Relaxed structures from a DFT study of F on O's site next to interstitial H in HfZrO4 (Pc); polar orthorhombic phase, Hf and Zr in alternate (001) planes, at a 3-fold site of O

They can include metastable forms, forms that only their symmetry keeps from distorting, and reference structures, such as a clean host or a free molecule. Many lattices were held, and may come from another functional. Learned potentials proposed many of the starting structures, and made any amorphous part.

A supercell with the defect (1 F, 1 H, 16 Hf, 63 O and 16 Zr atoms, charge -2), relaxed in r2SCAN:
97
Lattice="10.5309 0 -0.0159 -0.0154 5.0511 10.1562 5.2654 -10.1022 -0.008" pbc="T T T"
Hf 13.405 -6.195 0
Hf 5.428 -3.881 0.038
Hf 10.736 -3.879 -0.008
Hf 2.824 -1.149 0.021
O 9.36 -4.973 1.235
O 4.048 -4.834 1.238
O 4.159 0.097 1.165
O 9.353 0.225 1.231
O 11.995 -5.263 1.278
O 6.782 -5.182 1.265
O 1.396 -0.164 1.289
O 6.742 -0.166 1.258
O 6.195 -7.732 1.401
F 8.742 -7.404 1.595
O 11.238 -7.919 1.812
O 5.954 -2.855 1.807
O 11.207 -2.928 1.835
O 3.296 -2.154 1.839
O 8.595 -2.163 1.796
O 13.965 -7.234 1.867
Zr 10.45 -6.192 2.547
Zr 13.065 -3.884 2.525
Zr 10.382 -1.175 2.492
Zr 5.095 -1.142 2.511
Zr 7.768 1.186 2.518
Zr 7.738 -3.848 2.556
Zr 5.27 -6.478 2.751
Zr 2.174 1.333 2.829
H 7.37 -6.906 3.251
O 11.75 -5.238 3.818
O 3.838 -4.892 3.833
O 9.13 -4.87 3.776
O 6.487 -0.173 3.802
O 3.856 0.197 3.778
O 9.111 0.174 3.793
O 6.45 -5.12 3.864
O 1.235 -0.295 3.861
O 9.782 -7.261 4.295
O 4.513 -2.183 4.343
O 9.795 -2.195 4.34
O 12.454 -7.904 4.366
O 12.451 -2.896 4.4
O 7.151 -2.828 4.366
O 15.128 -7.139 4.655
Hf 5.408 1.152 5.036
O 2.109 1.864 5.043
Hf 8.033 -6.282 5.059
Hf 13.31 -6.198 5.102
Hf 5.373 -3.857 5.074
Hf 10.69 -3.858 5.065
Hf 2.797 -1.156 5.056
Hf 8.062 -1.161 5.061
Hf 10.706 1.158 5.091
O 6.625 -5.306 6.328
O 11.916 -5.236 6.34
O 9.288 -4.899 6.269
O 14.533 -4.828 6.343
O 6.642 -0.206 6.325
O 4.034 0.176 6.316
O 9.243 0.195 6.332
O 11.879 -0.299 6.369
O 8.587 -2.189 6.834
O 5.926 -2.905 6.861
O 11.169 -2.924 6.922
O 3.301 -2.167 6.879
O 5.902 2.155 6.86
O 8.5 2.934 6.973
O 3.296 2.955 7.018
O 11.094 2.067 7.089
Zr 7.731 -3.908 7.532
Zr 10.352 -6.236 7.623
Zr 15.6 -6.248 7.598
Zr 12.985 -3.851 7.618
Zr 5.076 -1.194 7.597
Zr 10.345 -1.175 7.612
Zr 2.423 1.195 7.554
Zr 7.694 1.191 7.596
O 9.114 -4.843 8.844
O 6.502 -5.267 8.877
O 11.744 -5.23 8.895
O 14.375 -4.882 8.867
O 6.458 -0.189 8.896
O 11.751 -0.201 8.912
O 3.838 0.188 8.854
O 9.071 0.186 8.88
O 7.188 -2.841 9.242
O 4.512 -2.213 9.379
O 9.791 -2.178 9.424
O 7.16 2.198 9.426
O 12.459 -2.853 9.466
O 1.929 2.17 9.507
O 4.547 2.866 9.471
O 9.812 2.87 9.495
Hf 5.482 -3.885 10.086
Hf 10.693 -3.864 10.135
Hf 7.991 -1.171 10.076
Hf 8.06 3.878 10.137

A supercell with the defect (1 F, 1 H, 16 Hf, 63 O and 16 Zr atoms, charge -2), relaxed in HSE06:
97
Lattice="10.5309 0 -0.0159 -0.0154 5.0511 10.1562 5.2654 -10.1022 -0.008" pbc="T T T"
Hf 10.713 -8.911 -0.015
Hf 13.406 -6.2 0.009
Hf 5.429 -3.876 0.047
Hf 10.739 -3.869 0.003
Hf 2.826 -1.154 0.031
Hf 8.075 -1.179 -0.011
O 9.381 -4.987 1.235
O 4.061 -4.844 1.24
O 4.183 0.073 1.159
O 9.365 0.209 1.238
O 12.011 -5.251 1.288
O 6.802 -5.162 1.26
O 1.406 -0.156 1.299
O 6.759 -0.154 1.264
O 6.195 -7.725 1.407
F 8.741 -7.409 1.597
O 11.249 -7.904 1.798
O 11.222 -2.91 1.823
O 5.967 -2.839 1.793
O 3.31 -2.172 1.827
O 8.609 -2.182 1.784
O 13.975 -7.252 1.857
Zr 13.066 -3.884 2.535
Zr 10.381 -1.176 2.501
Zr 5.092 -1.148 2.522
Zr 7.765 1.187 2.528
Zr 10.454 -6.193 2.555
Zr 7.735 -3.845 2.566
Zr 5.265 -6.485 2.761
Zr 2.159 1.34 2.84
H 7.364 -6.892 3.249
O 11.736 -5.228 3.822
O 3.822 -4.902 3.838
O 9.117 -4.88 3.775
O 6.471 -0.161 3.804
O 3.841 0.184 3.78
O 9.096 0.161 3.793
O 6.433 -5.112 3.861
O 1.222 -0.289 3.871
O 12.445 -7.893 4.348
O 9.776 -7.268 4.281
O 7.141 -2.816 4.348
O 4.502 -2.196 4.33
O 9.786 -2.205 4.326
O 12.442 -2.888 4.385
O 15.114 -7.146 4.638
Hf 5.402 1.157 5.043
O 2.104 1.87 5.032
Hf 8.036 -6.285 5.066
Hf 13.307 -6.203 5.112
Hf 5.37 -3.855 5.082
Hf 10.688 -3.852 5.075
Hf 2.793 -1.159 5.063
Hf 8.06 -1.166 5.071
Hf 10.707 1.167 5.095
O 6.637 -5.294 6.335
O 11.926 -5.225 6.349
O 9.296 -4.906 6.277
O 6.65 -0.195 6.33
O 4.041 0.167 6.321
O 9.254 0.183 6.337
O 14.543 -4.84 6.351
O 11.889 -0.287 6.382
O 5.937 -2.889 6.848
O 8.597 -2.204 6.824
O 5.915 2.17 6.847
O 11.182 -2.907 6.909
O 3.313 -2.182 6.869
O 3.311 2.937 7.001
O 8.514 2.918 6.962
O 11.108 2.088 7.074
Zr 7.727 -3.903 7.544
Zr 10.346 -6.24 7.631
Zr 15.601 -6.247 7.609
Zr 12.982 -3.849 7.624
Zr 5.073 -1.196 7.605
Zr 10.344 -1.174 7.619
Zr 2.418 1.196 7.563
Zr 7.693 1.194 7.601
O 9.097 -4.858 8.844
O 6.486 -5.251 8.882
O 11.729 -5.219 8.896
O 14.359 -4.893 8.87
O 6.446 -0.18 8.897
O 11.731 -0.188 8.917
O 3.82 0.17 8.853
O 9.055 0.173 8.876
O 7.178 -2.829 9.237
O 12.452 -2.842 9.447
O 4.508 -2.222 9.37
O 9.782 -2.191 9.41
O 7.155 2.209 9.408
O 1.923 2.18 9.491
O 4.54 2.854 9.455
O 9.805 2.861 9.479
Hf 5.479 -3.879 10.103
Hf 7.991 -1.168 10.078

A supercell with the defect (1 F, 1 H, 16 Hf, 63 O and 16 Zr atoms, charge -2), relaxed in PBEsol:
97
Lattice="10.5309 0 -0.0159 -0.0154 5.0511 10.1562 5.2654 -10.1022 -0.008" pbc="T T T"
Hf 13.405 -6.196 0
Hf 5.426 -3.882 0.035
Hf 10.739 -3.876 -0.009
Hf 2.827 -1.15 0.021
O 9.356 -4.97 1.241
O 4.048 -4.835 1.247
O 4.165 0.093 1.167
O 9.351 0.221 1.236
O 11.993 -5.26 1.283
O 6.776 -5.192 1.275
O 1.398 -0.164 1.302
O 6.745 -0.165 1.266
O 6.183 -7.746 1.415
F 8.732 -7.398 1.608
O 11.241 -7.914 1.807
O 5.962 -2.853 1.8
O 11.215 -2.92 1.829
O 3.305 -2.159 1.835
O 8.602 -2.17 1.792
O 13.966 -7.234 1.863
Zr 10.449 -6.188 2.546
Zr 13.061 -3.883 2.523
Zr 10.379 -1.17 2.492
Zr 5.098 -1.142 2.511
Zr 7.769 1.189 2.519
Zr 7.737 -3.851 2.551
Zr 5.268 -6.469 2.75
Zr 2.166 1.326 2.832
H 7.326 -6.907 3.247
O 11.75 -5.237 3.819
O 3.841 -4.888 3.835
O 9.129 -4.871 3.778
O 6.485 -0.172 3.805
O 3.853 0.198 3.776
O 9.106 0.171 3.799
O 6.454 -5.12 3.872
O 1.232 -0.297 3.867
O 9.779 -7.26 4.283
O 4.515 -2.178 4.338
O 9.795 -2.193 4.335
O 12.454 -7.905 4.36
O 12.454 -2.897 4.392
O 7.15 -2.829 4.357
O 15.132 -7.138 4.644
Hf 5.407 1.154 5.034
O 2.109 1.86 5.028
Hf 8.031 -6.281 5.058
Hf 13.314 -6.198 5.1
Hf 5.374 -3.853 5.077
Hf 10.691 -3.856 5.063
Hf 2.8 -1.153 5.055
Hf 8.06 -1.164 5.062
Hf 10.703 1.154 5.096
O 6.625 -5.302 6.338
O 11.917 -5.236 6.346
O 9.287 -4.9 6.275
O 6.639 -0.205 6.332
O 4.032 0.178 6.322
O 9.243 0.192 6.343
O 14.534 -4.829 6.351
O 11.879 -0.297 6.377
O 8.592 -2.196 6.835
O 5.932 -2.899 6.863
O 11.174 -2.92 6.918
O 3.307 -2.171 6.875
O 5.908 2.16 6.855
O 3.301 2.949 7.005
O 8.508 2.927 6.966
O 11.103 2.076 7.077
Zr 7.729 -3.91 7.534
Zr 10.349 -6.234 7.617
Zr 15.598 -6.245 7.599
Zr 12.983 -3.854 7.614
Zr 5.071 -1.191 7.597
Zr 10.34 -1.175 7.613
Zr 2.421 1.193 7.553
Zr 7.69 1.19 7.595
O 9.114 -4.845 8.846
O 6.503 -5.27 8.883
O 11.744 -5.234 8.896
O 14.374 -4.881 8.869
O 6.457 -0.191 8.898
O 11.749 -0.203 8.914
O 3.836 0.187 8.856
O 9.071 0.186 8.882
O 7.19 -2.846 9.249
O 4.515 -2.209 9.377
O 9.792 -2.177 9.424
O 7.163 2.192 9.422
O 12.462 -2.856 9.457
O 1.93 2.168 9.497
O 4.547 2.865 9.46
O 9.812 2.872 9.485
Hf 5.482 -3.885 10.087
Hf 10.698 -3.866 10.132
Hf 7.994 -1.168 10.074
Hf 8.062 3.877 10.137

A supercell with the defect (1 F, 1 H, 16 Hf, 63 O and 16 Zr atoms, charge -2), relaxed in RPBE:
97
Lattice="10.5309 0 -0.0159 -0.0154 5.0511 10.1562 5.2654 -10.1022 -0.008" pbc="T T T"
Hf 13.407 -6.195 -0.009
Hf 5.425 -3.885 0.03
Hf 2.825 -1.149 0.012
O 9.336 -4.956 1.236
O 4.032 -4.822 1.238
O 4.133 0.118 1.175
O 9.338 0.238 1.226
O 11.977 -5.277 1.271
O 6.759 -5.209 1.271
O 1.383 -0.181 1.283
O 6.725 -0.178 1.254
O 6.183 -7.756 1.414
F 8.739 -7.404 1.605
O 11.233 -7.927 1.833
O 5.945 -2.868 1.825
O 8.582 -2.152 1.813
O 13.961 -7.22 1.889
O 11.195 -2.942 1.853
O 3.286 -2.143 1.86
Zr 10.444 -6.188 2.539
Zr 7.734 -3.854 2.54
Zr 13.062 -3.89 2.511
Zr 10.376 -1.174 2.476
Zr 5.093 -1.137 2.499
Zr 7.768 1.187 2.506
Zr 5.279 -6.486 2.753
Zr 2.17 1.322 2.822
H 7.356 -6.92 3.25
O 11.761 -5.251 3.807
O 3.852 -4.881 3.82
O 9.138 -4.858 3.768
O 1.239 -0.306 3.845
O 6.497 -0.186 3.791
O 3.865 0.215 3.766
O 9.122 0.19 3.784
O 6.465 -5.13 3.86
O 9.798 -7.239 4.308
O 12.472 -2.915 4.413
O 7.17 -2.849 4.379
O 4.536 -2.157 4.357
O 9.812 -2.174 4.351
O 7.211 2.178 4.392
O 15.156 -7.117 4.679
Hf 8.025 -6.283 5.049
Hf 2.801 -1.155 5.049
Hf 8.061 -1.159 5.049
Hf 5.41 1.152 5.027
O 2.127 1.847 5.05
Hf 13.313 -6.194 5.092
Hf 5.374 -3.855 5.066
Hf 10.689 -3.858 5.053
Hf 10.705 1.156 5.085
O 6.61 -5.315 6.326
O 11.901 -5.248 6.335
O 9.273 -4.89 6.265
O 14.518 -4.813 6.34
O 6.63 -0.216 6.321
O 4.026 0.185 6.316
O 9.229 0.209 6.33
O 11.867 -0.311 6.36
O 5.917 -2.915 6.88
O 11.157 -2.934 6.939
O 3.289 -2.155 6.898
O 8.577 -2.178 6.85
O 5.891 2.147 6.879
O 8.49 2.946 6.993
O 3.279 2.967 7.042
O 11.086 2.053 7.111
Zr 7.728 -3.91 7.521
Zr 2.425 1.188 7.548
Zr 10.347 -6.231 7.612
Zr 15.599 -6.248 7.585
Zr 12.979 -3.853 7.608
Zr 5.075 -1.191 7.587
Zr 10.34 -1.172 7.602
Zr 7.691 1.19 7.585
O 9.126 -4.826 8.838
O 3.853 0.205 8.847
O 6.515 -5.287 8.865
O 11.751 -5.246 8.885
O 14.386 -4.869 8.855
O 6.468 -0.2 8.884
O 11.768 -0.22 8.899
O 9.087 0.205 8.872
O 7.205 -2.86 9.254
O 4.528 -2.195 9.388
O 9.81 -2.156 9.435
O 7.18 2.173 9.445
O 12.476 -2.876 9.483
O 1.948 2.146 9.525
O 4.566 2.886 9.484
O 9.832 2.893 9.511
Hf 5.482 -3.893 10.07
Hf 10.69 -3.867 10.128
Hf 7.994 -1.165 10.064
Hf 10.721 1.169 10.136
Hf 8.059 3.88 10.127
